Relaxed crystal structures

Pb2Ga2S5 (Pna21), relaxed in r2SCAN:
{"group": "Pna2_1", "cell": {"a": 12.781, "b": 6.278, "c": 11.106}, "sites": [["Ga", "4a", 0.179, 0.121, 0], ["Ga", "4a", 0.2366, 0.6138, 0.1747], ["Pb", "4a", 0.0145, 0.4573, 0.5321], ["Pb", "4a", 0.0607, 0.0337, 0.308], ["S", "4a", 0.0083, 0.1108, 0.0623], ["S", "4a", 0.0714, 0.6089, 0.2579], ["S", "4a", 0.1623, 0.9561, 0.8177], ["S", "4a", 0.2177, 0.4647, 0.6446], ["S", "4a", 0.2271, 0.4678, 0.9873]]}

Ga2Sn2Se5 (Pna21), relaxed in r2SCAN:
{"group": "Pna2_1", "cell": {"a": 13.065, "b": 6.596, "c": 11.495}, "sites": [["Ga", "4a", 0.179, 0.1577, 0], ["Ga", "4a", 0.227, 0.6503, 0.1662], ["Sn", "4a", 0.0244, 0.4434, 0.5262], ["Sn", "4a", 0.0333, 0.0528, 0.2925], ["Se", "4a", 0, 0.1424, 0.0566], ["Se", "4a", 0.0538, 0.6455, 0.2445], ["Se", "4a", 0.1782, 0.9709, 0.8163], ["Se", "4a", 0.2146, 0.4977, 0.6472], ["Se", "4a", 0.2249, 0.5038, 0.9759]]}

Al2Sn2S5 (Pna21), relaxed in r2SCAN:
{"group": "Pna2_1", "cell": {"a": 12.574, "b": 6.327, "c": 10.956}, "sites": [["Al", "4a", 0.1816, 0.1501, 0], ["Al", "4a", 0.2321, 0.6462, 0.1667], ["Sn", "4a", 0.0156, 0.4498, 0.5246], ["Sn", "4a", 0.039, 0.0474, 0.2981], ["S", "4a", 0.0084, 0.1407, 0.0586], ["S", "4a", 0.0635, 0.6455, 0.242], ["S", "4a", 0.1719, 0.9859, 0.8151], ["S", "4a", 0.2132, 0.4846, 0.638], ["S", "4a", 0.2269, 0.4892, 0.9836]]}

Ga2Ge2S5 (Pna21), relaxed in r2SCAN:
{"group": "Pna2_1", "cell": {"a": 12.232, "b": 6.239, "c": 10.794}, "sites": [["Ga", "4a", 0.1802, 0.1741, 0], ["Ga", "4a", 0.2257, 0.6596, 0.1618], ["Ge", "4a", 0.0343, 0.4557, 0.541], ["Ge", "4a", 0.0208, 0.0429, 0.2836], ["S", "4a", 0.0017, 0.1614, 0.0675], ["S", "4a", 0.0488, 0.6637, 0.2361], ["S", "4a", 0.1759, 0.9883, 0.8144], ["S", "4a", 0.2123, 0.5056, 0.6458], ["S", "4a", 0.2301, 0.5129, 0.9734]]}

Ga2Ge2Se5 (Pna21), relaxed in r2SCAN:
{"group": "Pna2_1", "cell": {"a": 12.788, "b": 6.521, "c": 11.343}, "sites": [["Ga", "4a", 0.1773, 0.174, 0], ["Ga", "4a", 0.2225, 0.6595, 0.1622], ["Ge", "4a", 0.0367, 0.4573, 0.5441], ["Ge", "4a", 0.0188, 0.0403, 0.2799], ["Se", "4a", 0.9957, 0.1528, 0.0633], ["Se", "4a", 0.045, 0.6549, 0.2417], ["Se", "4a", 0.1789, 0.9794, 0.8149], ["Se", "4a", 0.2154, 0.5101, 0.6506], ["Se", "4a", 0.2263, 0.5178, 0.9705]]}
